Relaxed point defects in LiK7Si8 (Pa-3)

Each is one defect in a periodic cell, named by the atoms that it adds and removes. Nearby atoms may have rearranged, and its site needn't be the most stable one. Unless it was free, the lattice is the bulk crystal's, which may come from another functional.

One Si vacancy (K28Li4Si31, charge -2), relaxed in r2SCAN:
63
Lattice="12.4995 0 0 0 12.4995 0 0 0 12.4995" pbc="T T T"
K 6.103 0.101 0.033
K 0.034 6.091 0.072
Li 0.248 0.226 0.252
K 9.815 2.407 0.516
Si 3.782 7.034 0.626
K 9.15 8.64 0.553
Si 2.747 1.094 0.904
Si 5.603 8.628 0.919
Si 0.852 2.68 0.975
K 5.456 3.206 2.242
Si 3.767 8.558 2.447
K 0.555 9.795 2.42
Si 5.337 6.769 2.488
Si 1.188 1.025 2.767
K 8.553 5.68 2.796
K 10.239 12.057 2.84
K 2.236 5.377 3.205
K 3.888 11.795 3.42
Si 7.052 0.602 3.786
Si 8.581 2.417 3.756
Si 11.618 6.952 3.766
Si 10.031 8.73 3.828
K 11.802 3.445 3.85
K 6.778 9.608 3.895
Si 6.804 2.466 5.34
Si 11.782 8.724 5.435
K 3.273 2.237 5.508
Si 8.661 0.893 5.593
Si 9.971 7.092 5.567
K 2.784 8.548 5.693
K 0.121 0.08 6.064
K 6.154 6.145 6.157
Li 12.486 6.254 6.202
Li 6.207 12.48 6.253
K 9.63 3.877 6.765
Si 2.487 5.342 6.785
K 9.076 10.183 6.832
Si 0.624 3.787 7.021
Si 3.738 11.608 6.961
Si 5.56 9.987 7.107
K 5.682 2.796 8.558
Si 2.425 3.767 8.57
Si 0.9 5.604 8.63
K 0.527 9.166 8.651
Si 3.818 10.02 8.736
Si 5.398 11.8 8.733
K 8.622 0.543 9.138
K 10.177 6.82 9.061
K 3.88 6.771 9.622
K 2.378 0.539 9.854
Si 8.728 3.83 10.013
Si 7.095 5.569 9.98
Si 10.078 10.082 10.106
Si 11.643 11.91 10.086
K 12.033 2.845 10.182
K 6.819 9.063 10.183
Si 6.957 3.752 11.608
Si 11.878 10.129 11.708
K 3.427 3.895 11.792
Si 8.722 5.419 11.786
Si 10.051 11.702 11.89
K 2.846 10.186 12.048
Li 6.249 6.193 12.491

One interstitial Si atom (K28Li4Si33, charge -2), relaxed in r2SCAN:
65
Lattice="12.4995 0 0 0 12.4995 0 0 0 12.4995" pbc="T T T"
Li 12.498 0.099 0.121
K 6.127 0.04 0.199
K 9.47 2.386 0.498
Si 3.874 7.184 0.555
K 9.146 8.592 0.575
Si 2.493 0.742 0.69
Si 12.098 4.277 0.791
Si 5.658 8.784 0.932
Si 0.817 2.43 1.212
K 5.782 3.475 2.402
Si 5.412 6.873 2.426
Si 3.805 8.631 2.438
K 0.544 9.663 2.416
K 9.155 5.565 2.535
Si 2.735 2.18 2.583
Si 0.979 0.521 2.652
K 10.161 12.008 2.883
K 2.083 5.514 2.959
K 3.935 11.785 3.503
Si 7.069 0.6 3.871
Si 8.622 2.411 3.898
Si 11.729 7.071 3.939
Si 10.053 8.75 3.85
K 11.946 3.352 3.979
K 6.817 9.559 3.96
Si 6.859 2.383 5.501
Si 9.956 7.155 5.616
Si 11.692 8.868 5.581
Si 8.705 0.814 5.669
K 2.718 8.493 5.655
K 3.381 2.267 5.754
K 6.232 6.026 6.093
Li 12.465 6.278 6.241
Li 6.194 12.431 6.318
K 12.399 12.465 6.266
Si 2.445 5.294 6.748
K 9.64 3.89 6.787
K 8.943 10.145 6.894
Si 3.683 11.6 6.977
Si 0.587 3.773 7.123
Si 5.471 9.955 7.126
K 5.58 2.757 8.64
Si 0.898 5.68 8.596
K 0.486 9.22 8.603
Si 2.398 3.846 8.658
Si 3.73 10.011 8.745
Si 5.337 11.763 8.764
K 10.095 6.804 9.046
K 8.541 0.585 9.16
K 3.896 6.76 9.51
K 2.286 0.582 9.724
Si 6.92 5.578 9.859
Si 8.56 3.849 9.952
Si 10.054 10.113 10.121
Si 11.576 11.962 10.083
K 6.763 9.039 10.193
K 11.894 3.057 10.26
Si 6.771 3.83 11.541
Si 8.581 5.468 11.655
Si 11.87 10.153 11.669
K 0.486 6.922 11.88
Si 10.009 11.688 11.917
K 3.168 3.945 12.03
K 2.897 10.181 11.989
Li 6.24 6.269 12.445

K in place of one Si atom (K29Li4Si31, charge +1), relaxed in r2SCAN:
64
Lattice="12.4995 0 0 0 12.4995 0 0 0 12.4995" pbc="T T T"
Li 6.295 6.303 0.047
Li 12.351 0.084 0.101
K 12.268 6.13 0.185
K 6.864 12.323 0.406
K 9.787 2.446 0.559
K 9.071 8.573 0.629
Si 0.798 2.583 0.71
Si 3.895 7.097 0.742
Si 5.58 8.85 0.916
Si 2.499 2.316 2.216
K 5.768 3.532 2.402
K 0.531 9.665 2.434
Si 1.016 0.599 2.466
Si 3.786 8.717 2.483
Si 5.487 7.035 2.552
K 8.632 5.671 2.899
K 10.189 11.933 2.884
K 2.359 5.698 3.358
K 3.891 11.888 3.565
Si 7.067 0.658 3.83
Si 8.722 2.377 3.819
K 11.983 3.405 3.828
Si 11.616 6.921 3.809
Si 10.019 8.694 3.858
K 6.791 9.692 4.055
Si 6.949 2.495 5.414
Si 11.816 8.733 5.422
Si 8.704 0.817 5.624
K 3.461 2.375 5.587
Si 10.015 7.108 5.64
K 2.821 8.614 5.753
K 12.351 12.448 5.934
Li 0.001 6.243 6.234
K 6.346 6.198 6.231
Li 6.253 0.034 6.359
K 9.73 3.853 6.811
Si 2.498 5.393 6.814
K 9.071 10.124 6.88
Si 3.799 11.653 6.899
Si 0.714 3.757 7.081
Si 5.573 10.071 7.314
K 5.716 2.86 8.624
Si 2.516 3.866 8.639
K 0.426 9.102 8.599
Si 0.908 5.619 8.659
Si 3.664 10.16 8.748
Si 5.233 11.952 8.856
K 1.921 0.669 8.96
K 8.552 0.554 9.15
K 10.125 6.784 9.118
K 3.99 6.853 9.478
K 11.943 2.947 10.138
Si 8.675 3.823 10.086
Si 7.08 5.593 10.09
Si 10.057 10.07 10.136
Si 11.597 11.892 10.138
K 6.771 9.142 10.24
Si 6.906 3.754 11.688
K 3.385 4.186 11.839
K 2.554 9.542 11.812
Si 11.795 10.066 11.764
Si 8.706 5.387 11.891
Si 9.983 11.648 11.924
K 3.265 0.357 12.13

K in place of one Si atom (K29Li4Si31, charge +3), relaxed in r2SCAN:
64
Lattice="12.4995 0 0 0 12.4995 0 0 0 12.4995" pbc="T T T"
Li 6.302 6.396 0.008
Li 12.269 0.197 0.061
K 6.744 12.409 0.307
K 11.992 5.934 0.48
K 9.127 8.665 0.531
K 9.615 2.377 0.612
Si 3.86 7.349 0.594
Si 0.819 2.52 0.835
Si 5.688 8.921 0.893
Si 0.94 0.775 2.373
Si 2.477 2.478 2.414
Si 3.828 8.904 2.401
K 0.534 9.635 2.359
K 5.792 3.564 2.463
Si 5.394 7.099 2.461
K 8.54 5.725 2.847
K 10.14 11.879 2.97
K 2.42 5.894 3.364
Si 11.614 6.915 3.738
K 3.9 11.986 3.69
Si 7.085 0.689 3.845
Si 9.969 8.639 3.76
Si 8.727 2.421 3.88
K 6.783 9.727 4.003
K 11.841 3.587 4.112
Si 11.773 8.757 5.302
Si 6.937 2.498 5.466
Si 10.021 7.077 5.564
Si 8.691 0.835 5.673
K 2.837 8.656 5.695
K 3.516 2.4 5.798
K 6.373 6.191 6.035
Li 0.007 6.344 6.22
Li 6.218 0.006 6.392
K 12.156 0.367 6.485
Si 2.498 5.411 6.781
K 8.999 10.068 6.822
K 9.598 3.938 6.926
Si 3.71 11.664 7.023
Si 0.706 3.812 7.149
Si 5.503 10.038 7.274
K 0.447 9.588 8.222
Si 0.92 5.741 8.603
K 5.757 2.858 8.728
Si 2.521 3.977 8.692
Si 3.691 10.108 8.83
Si 5.289 11.879 8.879
K 8.527 0.578 9.141
K 10.186 6.856 9.078
K 4.303 6.842 9.191
K 2.251 0.747 9.479
K 11.939 3.078 10.13
Si 7.216 5.638 10.091
Si 10.223 10.166 10.079
Si 11.612 12.108 10.107
Si 8.718 3.804 10.172
K 6.871 9.183 10.211
K 1.607 7.975 10.87
Si 11.969 10.285 11.697
Si 6.94 3.872 11.758
K 3.538 4.219 11.905
Si 8.796 5.432 11.919
Si 10.009 11.701 11.883
K 3.193 10.774 12.11

K in place of one Si atom (K29Li4Si31, charge -1), relaxed in r2SCAN:
64
Lattice="12.4995 0 0 0 12.4995 0 0 0 12.4995" pbc="T T T"
Li 6.291 6.288 0.053
K 12.344 5.971 0.193
K 6.843 12.442 0.464
K 9.849 2.434 0.583
K 9.064 8.561 0.618
Si 0.779 2.407 0.673
Si 3.885 7.115 0.735
Si 5.588 8.857 0.913
Si 2.62 2.343 2.246
Si 0.976 0.561 2.282
K 5.719 3.46 2.405
K 0.5 9.693 2.39
Si 5.483 7.031 2.541
Si 3.796 8.732 2.48
K 10.223 11.976 2.845
K 8.642 5.631 2.897
K 2.378 5.666 3.393
K 3.846 11.98 3.488
K 12.154 3.338 3.747
Si 11.606 6.906 3.823
Si 7.119 0.651 3.884
Si 8.76 2.383 3.868
Si 10.015 8.69 3.856
K 6.779 9.714 4.035
Si 6.965 2.501 5.446
Si 11.814 8.734 5.412
K 3.433 2.44 5.557
Si 8.747 0.846 5.685
Si 10.006 7.12 5.654
K 2.815 8.644 5.724
K 12.424 0.003 5.807
K 6.312 6.186 6.267
Li -0.001 6.257 6.256
Li 6.244 0.054 6.354
K 9.779 3.865 6.804
Si 2.477 5.465 6.886
K 9.092 10.164 6.859
Si 3.775 11.673 6.891
Si 0.722 3.803 7.114
Si 5.562 10.092 7.285
K 5.689 2.866 8.639
K 0.411 9.106 8.584
Si 2.507 3.906 8.689
Si 0.877 5.638 8.731
Si 3.658 10.155 8.731
Si 5.216 11.955 8.839
K 1.908 0.672 9.048
K 10.126 6.802 9.147
K 8.522 0.563 9.164
K 3.944 6.848 9.599
Si 8.688 3.84 10.075
Si 7.076 5.596 10.083
Si 9.931 10.038 10.094
Si 11.526 11.814 10.051
K 11.952 2.902 10.178
K 6.715 9.15 10.237
Si 6.924 3.751 11.682
Si 11.724 9.99 11.668
Si 8.714 5.394 11.878
K 2.521 9.665 11.873
Si 9.96 11.621 11.886
K 3.376 4.077 11.956
K 3.321 0.41 12.238
Li 12.424 0.003 12.472

K in place of one Si atom (K29Li4Si31, charge +2, atomic moments summing to 0.3 μB), relaxed in r2SCAN:
64
Lattice="12.4995 0 0 0 12.4995 0 0 0 12.4995" pbc="T T T"
Li 6.302 6.372 0.001
Li 12.338 0.215 0.083
K 6.766 12.45 0.326
K 11.984 5.874 0.511
K 9.156 8.676 0.531
K 9.687 2.414 0.609
Si 3.878 7.321 0.6
Si 0.732 2.601 0.868
Si 5.696 8.898 0.921
Si 2.526 2.353 2.284
K 5.773 3.526 2.433
Si 3.836 8.853 2.428
K 0.538 9.677 2.374
Si 0.956 0.721 2.466
Si 5.404 7.055 2.469
K 8.552 5.727 2.845
K 10.187 11.942 2.966
K 2.395 5.792 3.303
K 3.873 11.972 3.681
Si 11.607 6.932 3.757
Si 9.975 8.674 3.766
Si 7.076 0.68 3.864
Si 8.697 2.433 3.886
K 11.904 3.511 3.988
K 6.784 9.725 4.011
Si 11.766 8.778 5.32
Si 6.904 2.501 5.466
Si 10.003 7.114 5.574
Si 8.682 0.858 5.683
K 3.449 2.381 5.721
K 2.826 8.644 5.704
K 6.357 6.176 6.036
Li 0.002 6.345 6.208
Li 6.201 0.019 6.397
K 12.218 0.372 6.355
Si 2.499 5.413 6.753
K 9.001 10.11 6.833
K 9.629 3.946 6.884
Si 0.688 3.841 7.128
Si 3.696 11.666 7.058
Si 5.491 10.041 7.296
K 0.445 9.61 8.249
Si 0.94 5.758 8.594
K 5.745 2.865 8.703
Si 2.519 3.972 8.656
Si 3.695 10.119 8.876
Si 5.296 11.888 8.893
K 8.542 0.6 9.145
K 10.193 6.87 9.079
K 4.275 6.831 9.218
K 2.247 0.758 9.546
Si 8.736 3.828 10.148
Si 7.202 5.637 10.072
Si 10.196 10.181 10.079
Si 11.608 12.107 10.101
K 11.979 3.071 10.154
K 6.864 9.18 10.232
K 1.601 7.984 10.911
Si 6.948 3.859 11.727
Si 11.954 10.287 11.693
K 3.481 4.154 11.915
Si 8.779 5.45 11.899
Si 10.02 11.724 11.889
K 3.168 10.83 12.217

K in place of one Si atom (K29Li4Si31, charge -2, atomic moments summing to 0.4 μB), relaxed in r2SCAN:
64
Lattice="12.4995 0 0 0 12.4995 0 0 0 12.4995" pbc="T T T"
Li 6.299 6.278 0.06
K 12.357 6.001 0.187
K 6.885 12.342 0.47
K 9.799 2.446 0.597
K 9.101 8.58 0.59
Si 3.875 7.09 0.729
Si 0.683 2.505 0.785
Si 5.634 8.763 0.955
Si 0.911 0.613 2.335
Si 2.504 2.424 2.367
K 5.689 3.395 2.401
K 0.52 9.717 2.378
Si 3.824 8.689 2.485
Si 5.435 6.914 2.563
K 8.629 5.641 2.866
K 10.208 11.999 2.856
K 2.349 5.656 3.409
K 3.854 11.985 3.357
K 12.07 3.372 3.833
Si 11.619 6.923 3.825
Si 7.127 0.65 3.905
Si 8.734 2.407 3.887
Si 10.016 8.694 3.851
K 6.76 9.682 3.991
Si 11.794 8.74 5.43
Si 6.951 2.494 5.477
K 3.442 2.417 5.591
Si 9.996 7.11 5.636
Si 8.757 0.868 5.705
K 2.787 8.584 5.678
K 12.474 12.494 5.794
K 6.269 6.208 6.248
Li 6.245 0.019 6.318
Li 12.488 6.251 6.275
K 9.749 3.872 6.841
Si 3.77 11.569 6.754
Si 2.466 5.445 6.915
K 9.067 10.17 6.853
Si 0.709 3.79 7.142
Si 5.556 9.995 7.152
K 0.452 9.104 8.592
Si 3.697 10.108 8.649
K 5.688 2.83 8.708
Si 2.486 3.891 8.726
Si 5.242 11.897 8.69
Si 0.863 5.63 8.755
K 1.985 0.608 8.984
K 10.137 6.834 9.129
K 8.515 0.559 9.19
K 3.946 6.83 9.62
Si 11.576 11.826 10.047
Si 8.692 3.849 10.089
Si 7.107 5.633 10.062
Si 9.959 10.061 10.091
K 11.958 2.882 10.209
K 6.691 9.195 10.227
Si 11.782 9.995 11.641
Si 6.933 3.819 11.699
Si 8.748 5.45 11.849
K 2.67 9.775 11.881
Si 10.023 11.63 11.892
K 3.35 4.072 12.007
K 3.27 0.628 12.239
Li 12.467 0.042 12.487

Si in place of one K atom (K27Li4Si33, charge +1), relaxed in r2SCAN:
64
Lattice="12.4995 0 0 0 12.4995 0 0 0 12.4995" pbc="T T T"
Li 6.243 6.267 0.048
K 9.618 2.433 0.55
K 9.016 8.607 0.579
Si 3.695 7.088 0.728
Si 2.355 0.908 0.756
Si 0.564 2.497 0.915
Si 5.517 8.707 0.877
K 5.75 3.494 2.408
K 0.511 9.542 2.387
Si 0.767 0.591 2.505
Si 2.384 2.433 2.542
Si 5.349 6.909 2.517
Si 3.759 8.686 2.491
K 8.711 5.634 2.84
K 10.018 11.894 2.826
Si 0.084 2.753 3.267
K 2.235 5.712 3.558
K 3.904 11.84 3.553
Si 8.647 2.33 3.718
Si 6.982 0.629 3.776
Si 11.619 6.905 3.839
Si 10.054 8.708 3.816
K 6.793 9.599 3.952
Si 6.94 2.481 5.385
Si 11.819 8.758 5.426
Si 8.661 0.787 5.535
Si 9.99 7.157 5.618
K 3.485 2.402 5.821
K 2.844 8.591 5.778
K 12.317 0.173 6.24
Li 6.222 0.008 6.278
K 10.025 3.828 6.3
Li 0.018 6.251 6.267
K 6.395 6.186 6.355
K 9.046 10.141 6.822
Si 3.753 11.673 6.947
Si 2.545 5.408 7.009
Si 0.753 3.777 7.152
Si 5.563 10.06 7.157
K 5.716 2.884 8.615
K 0.521 9.127 8.602
Si 3.782 10.108 8.738
Si 2.46 3.851 8.813
Si 0.861 5.623 8.754
Si 5.372 11.89 8.761
K 8.588 0.619 9.015
K 10.094 6.768 9.008
K 2.303 0.578 9.578
K 3.893 6.872 9.706
Si 8.642 3.865 10.002
K 11.847 2.914 10.056
Si 7.061 5.641 10.076
Si 10.06 10.089 10.09
Si 11.602 11.897 10.054
K 6.782 9.103 10.156
Si 6.918 3.803 11.664
Si 11.804 10.087 11.7
Si 8.737 5.418 11.825
K 3.495 3.987 11.949
K 2.817 10.097 11.945
Si 9.971 11.694 11.857
K 12.428 6.422 12.428
K 6.434 12.459 12.485
Li 12.363 12.487 12.461

Si in place of one K atom (K27Li4Si33, charge +3), relaxed in r2SCAN:
64
Lattice="12.4995 0 0 0 12.4995 0 0 0 12.4995" pbc="T T T"
K 12.136 6.211 0.305
K 8.861 8.545 0.495
Si 2.182 0.963 0.641
Si 3.645 7.088 0.615
Si 5.471 8.712 0.743
K 9.574 2.278 0.78
Si 2.373 2.605 2.242
Si 0.552 0.822 2.319
K 5.63 3.49 2.329
K 0.509 9.481 2.3
Si 0.074 3.155 2.384
Si 5.298 6.944 2.411
Si 3.713 8.723 2.351
K 8.378 5.472 2.921
K 10.208 11.629 2.895
K 3.873 11.943 3.265
K 2.31 5.718 3.446
Si 7.848 1.262 3.572
Si 9.927 8.25 3.734
K 6.771 9.636 3.747
Si 11.541 6.51 3.855
Si 9.539 2.753 4.372
Si 11.661 4.076 4.442
Si 11.826 8.485 5.237
Si 7.393 2.765 5.432
K 3.707 2.525 5.5
K 2.956 8.633 5.606
Si 9.001 0.916 5.709
Si 9.967 7.061 5.752
K 0.042 0.562 5.958
Li 6.528 0.155 6.201
K 6.45 6.359 6.373
Li 12.466 6.356 6.355
Si 0.523 3.925 6.547
Si 4.027 11.785 6.703
K 9.22 10.165 6.82
Si 2.4 5.368 6.907
Si 5.788 10.1 6.932
K 9.745 4.032 7.328
Si 2.063 3.387 8.259
Si 3.918 10.103 8.413
K 0.537 9.061 8.504
K 5.714 2.787 8.559
Si 0.606 5.278 8.571
Si 5.544 11.841 8.612
K 8.745 0.521 9.083
K 10.119 6.781 9.388
K 2.404 0.321 9.517
K 3.791 6.828 9.585
K 6.755 8.993 10.024
Si 7.09 5.454 10.055
Si 10 10.029 10.081
Si 11.703 11.689 10.08
Si 8.647 3.647 10.29
K 11.936 2.638 10.495
Si 6.757 3.685 11.713
K 3.312 3.954 11.7
Si 11.771 9.82 11.658
K 2.806 10.101 11.789
Si 10.059 11.571 11.887
Si 8.559 5.299 11.998
K 6.475 12.468 12.148
Li 6.113 6.219 12.465
Li 12.466 12.196 12.482

Si in place of one K atom (K27Li4Si33, charge -1), relaxed in r2SCAN:
64
Lattice="12.4995 0 0 0 12.4995 0 0 0 12.4995" pbc="T T T"
K 6.313 0.019 0.026
Li 6.285 6.245 0.034
Li 12.381 0.165 0.166
K 9.728 2.512 0.552
Si 0.864 2.8 0.63
K 9.113 8.606 0.605
Si 2.409 0.897 0.653
Si 3.759 7.041 0.693
Si 5.555 8.667 0.955
K 5.591 3.352 2.376
K 0.514 9.434 2.419
Si 5.373 6.78 2.502
Si 3.774 8.535 2.546
Si 1.151 0.183 2.603
Si 2.283 2.334 2.568
Si 12.331 2.15 2.658
K 8.683 5.601 2.791
K 10.08 11.968 2.869
K 2.052 5.516 3.433
K 3.992 11.719 3.548
Si 8.507 2.335 3.699
Si 6.936 0.568 3.849
Si 11.514 6.911 3.89
Si 10.009 8.76 3.857
K 6.778 9.526 4.007
Si 6.825 2.455 5.395
Si 11.725 8.745 5.498
Si 8.642 0.861 5.559
Si 9.857 7.181 5.632
K 12.426 0.481 5.807
K 3.42 2.358 5.751
K 2.751 8.658 5.789
K 10.046 3.846 6.161
K 6.271 6.113 6.277
Li 0.001 6.312 6.267
Li 6.201 12.496 6.321
Si 2.58 5.461 6.916
K 9.042 10.234 6.867
Si 3.748 11.683 7.049
Si 0.766 3.876 7.104
Si 5.533 10.035 7.208
K 5.729 2.856 8.605
K 0.512 9.305 8.626
Si 2.494 3.928 8.746
Si 0.934 5.725 8.693
Si 3.801 10.125 8.847
Si 5.421 11.871 8.812
K 10.118 6.843 8.99
K 8.634 0.65 9.067
K 2.313 0.622 9.7
K 3.923 6.898 9.688
Si 8.698 3.913 9.942
K 11.932 2.974 10.024
Si 7.063 5.637 10.042
Si 10.063 10.152 10.136
K 6.815 9.112 10.229
Si 11.595 11.983 10.162
Si 7.005 3.796 11.633
Si 11.822 10.159 11.75
Si 8.77 5.461 11.765
K 3.617 3.898 11.895
Si 9.953 11.714 11.936
K 2.816 10.175 12.107
K 0.185 6.266 12.247

Si in place of one K atom (K27Li4Si33, charge -3), relaxed in r2SCAN:
64
Lattice="12.4995 0 0 0 12.4995 0 0 0 12.4995" pbc="T T T"
K 6.131 0.088 0.003
Si 3.805 7.264 0.458
K 9.654 2.294 0.636
K 9.028 8.572 0.555
Si 5.597 8.896 0.649
Si 2.44 0.781 0.662
Si 0.663 2.422 0.831
Si 5.419 7.058 2.265
Si 3.872 8.819 2.29
K 0.625 9.64 2.316
Si 2.448 2.399 2.41
Si 0.845 0.633 2.489
K 5.633 3.663 2.842
K 10.184 11.837 2.78
K 8.522 5.694 3.064
K 2.441 5.789 3.261
K 3.968 11.978 3.435
Si 7.236 0.528 3.769
Si 8.784 2.352 3.844
Si 11.734 6.886 3.767
Si 10.134 8.652 3.794
K 12.021 3.425 3.943
K 6.747 9.302 4.158
Si 11.974 8.741 5.322
Si 8.896 0.686 5.548
Si 7.054 2.277 5.46
Si 10.182 7.133 5.624
K 3.405 2.38 5.72
K 3.045 8.578 5.679
Si 4.42 5.619 5.861
Li 0.119 6.208 6.248
Li 6.283 0.01 6.268
K 12.469 0.069 6.27
K 9.509 3.987 6.819
K 9.12 10.083 6.757
Si 3.737 11.759 6.905
Si 2.503 5.153 7.007
Si 0.552 3.724 7.213
Si 5.602 10.227 7.21
K 5.602 3.458 8.283
K 0.567 9.08 8.563
Si 0.822 5.676 8.729
Si 3.782 10.21 8.706
Si 5.272 12.088 8.76
Si 2.24 3.771 8.94
K 8.504 0.611 9.026
K 10.123 6.768 9.105
K 4.158 6.837 9.204
K 2.285 0.618 9.706
Si 10.032 10.051 10.019
Si 11.62 11.825 10.008
K 6.767 9.17 10.067
K 11.851 2.843 10.185
Si 8.684 3.787 10.166
Si 7.231 5.651 10.226
Si 11.774 10.017 11.639
Si 6.945 3.799 11.796
K 2.764 10.17 11.846
Si 9.968 11.646 11.785
K 3.514 3.92 12.008
Si 8.843 5.313 12.01
K 0.073 6.175 12.374
Li 6.281 6.315 12.492
Li 12.461 12.476 12.495

Si in place of one K atom (K27Li4Si33, charge +2, atomic moments summing to 0.3 μB), relaxed in r2SCAN:
64
Lattice="12.4995 0 0 0 12.4995 0 0 0 12.4995" pbc="T T T"
Li 12.441 12.258 0.031
K 12.136 6.173 0.311
Si 2.115 1.067 0.54
K 8.872 8.548 0.507
Si 3.653 7.1 0.616
K 9.606 2.295 0.774
Si 5.473 8.723 0.758
Si 0.142 3.107 2.188
K 5.598 3.469 2.333
K 0.497 9.504 2.31
Si 0.662 0.761 2.439
Si 2.412 2.435 2.447
Si 5.297 6.95 2.423
Si 3.707 8.72 2.36
K 8.376 5.488 2.919
K 10.238 11.69 2.881
K 3.774 11.968 3.233
K 2.293 5.653 3.413
Si 7.811 1.238 3.577
Si 9.917 8.289 3.744
K 6.753 9.703 3.747
Si 11.509 6.518 3.842
Si 9.52 2.74 4.328
Si 11.694 4.032 4.292
Si 11.823 8.486 5.237
Si 7.384 2.771 5.418
K 3.735 2.479 5.568
K 2.951 8.63 5.611
Si 8.99 0.924 5.705
Si 9.964 7.055 5.742
K 0.087 0.598 5.862
Li 6.524 0.144 6.2
Li 12.47 6.331 6.309
K 6.445 6.372 6.356
Si 0.565 3.906 6.519
Si 4.03 11.743 6.709
K 9.24 10.169 6.815
Si 2.41 5.393 6.876
Si 5.802 10.079 6.971
K 9.791 4.008 7.289
Si 2.111 3.448 8.278
Si 3.921 10.09 8.444
Si 0.612 5.297 8.538
K 0.526 9.054 8.512
K 5.71 2.797 8.577
Si 5.536 11.84 8.625
K 8.741 0.52 9.097
K 10.117 6.774 9.36
K 2.376 0.352 9.521
K 3.781 6.779 9.594
Si 7.085 5.463 10.054
K 6.757 8.994 10.053
Si 9.995 10.011 10.083
Si 11.681 11.686 10.089
Si 8.658 3.667 10.28
K 11.995 2.648 10.509
Si 6.764 3.694 11.709
Si 11.762 9.83 11.674
K 3.259 3.928 11.835
K 2.783 10.148 11.823
Si 10.034 11.557 11.889
Si 8.561 5.314 11.987
K 6.417 0.002 12.174
Li 6.114 6.219 12.474

Si in place of one Li atom (K28Li3Si33, charge -1), relaxed in r2SCAN:
64
Lattice="12.4995 0 0 0 12.4995 0 0 0 12.4995" pbc="T T T"
K 0.094 6.124 0.002
Si 11.317 11.246 0.268
K 9.701 2.126 0.506
K 9.08 8.574 0.595
Si 2.47 0.897 0.693
Si 3.822 7.108 0.694
Si 5.581 8.786 0.814
Si 0.713 2.507 0.901
K 5.759 3.511 2.359
Si 3.849 8.724 2.442
K 0.623 9.682 2.39
Si 0.926 0.751 2.511
Si 2.56 2.542 2.463
Si 5.485 6.991 2.468
K 8.671 5.698 2.824
K 10.238 12.002 3.139
K 2.434 5.719 3.43
K 3.917 12.017 3.356
Si 7.111 0.763 3.804
Si 8.731 2.501 3.831
K 12.013 3.468 3.841
Si 11.681 6.923 3.76
Si 10.062 8.667 3.825
K 6.815 9.788 3.814
Si 6.957 2.579 5.429
Si 11.872 8.736 5.367
Si 8.723 0.933 5.621
Si 10.102 7.09 5.615
K 3.507 2.427 5.667
K 2.91 8.586 5.674
K 0.29 0.104 6.017
Li 6.223 0.075 6.216
Li 0.051 6.234 6.239
K 6.431 6.337 6.31
K 9.061 10.134 6.721
K 9.77 3.908 6.822
Si 3.718 11.67 6.866
Si 2.505 5.391 6.953
Si 0.719 3.737 7.086
Si 5.579 10.113 7.065
K 0.581 9.085 8.434
K 5.698 2.927 8.609
Si 2.454 3.789 8.718
Si 0.835 5.537 8.723
Si 3.81 10.104 8.669
Si 5.334 11.936 8.663
K 8.57 0.613 8.92
K 10.214 6.797 9.141
K 2.273 0.525 9.741
K 3.848 6.834 9.729
Si 8.702 3.824 10.05
Si 7.16 5.654 10.049
Si 9.989 9.945 9.974
K 6.78 9.196 10.136
K 11.981 2.769 10.205
Si 11.543 11.745 10.385
Si 11.899 9.466 11.34
Si 6.919 3.8 11.622
Si 9.332 11.594 11.563
Si 8.762 5.361 11.868
K 3.441 3.883 11.986
K 2.693 10.148 11.981
K 6.041 0.186 12.337
Li 6.289 6.297 12.49

Si in place of one Li atom (K28Li3Si33, charge -3), loosely relaxed in r2SCAN:
64
Lattice="12.4995 0 0 0 12.4995 0 0 0 12.4995" pbc="T T T"
Si 0.047 0.045 0.025
K 9.815 2.243 0.497
K 9.066 8.62 0.486
Si 3.773 7.116 0.632
Si 2.447 0.935 0.69
Si 5.565 8.744 0.801
Si 0.654 2.57 0.91
K 0.475 9.821 2.286
K 5.714 3.415 2.388
Si 5.401 6.932 2.423
Si 3.8 8.714 2.401
Si 0.812 0.781 2.505
Si 2.51 2.567 2.529
K 10.21 11.995 2.693
K 8.634 5.65 2.797
K 2.374 5.752 3.437
K 3.832 12.022 3.405
Si 11.656 6.92 3.73
Si 7.091 0.645 3.772
Si 8.697 2.401 3.798
Si 10.03 8.66 3.799
K 6.781 9.698 3.832
K 11.978 3.453 3.918
Si 6.945 2.442 5.421
Si 11.81 8.706 5.378
Si 10.025 7.03 5.547
Si 8.752 0.803 5.561
K 3.445 2.412 5.711
K 2.795 8.696 5.657
K 0 -0.001 6.247
Li 6.251 0 6.246
K 6.249 6.249 6.248
Li 0.001 6.253 6.244
K 9.705 3.808 6.828
K 9.056 10.09 6.776
Si 2.477 5.473 6.938
Si 3.75 11.7 6.932
Si 0.693 3.797 7.109
Si 5.553 10.058 7.069
K 0.525 9.051 8.573
K 5.72 2.795 8.66
Si 2.475 3.844 8.687
Si 3.804 10.1 8.693
Si 5.413 11.853 8.721
Si 0.848 5.583 8.758
K 8.671 0.478 9.091
K 10.126 6.748 9.052
K 3.868 6.851 9.688
K 2.3 0.512 9.8
Si 9.983 9.933 9.957
Si 11.68 11.719 9.987
Si 8.703 3.786 10.088
Si 7.094 5.559 10.065
K 6.785 9.078 10.1
K 12.027 2.686 10.198
Si 11.838 9.932 11.572
Si 6.94 3.75 11.691
Si 10.085 11.57 11.799
Si 8.726 5.387 11.854
K 3.44 3.889 12.002
K 2.696 10.27 11.998
K 6.249 0.001 12.496
Li 6.251 6.248 12.495
K 12.498 6.25 12.497
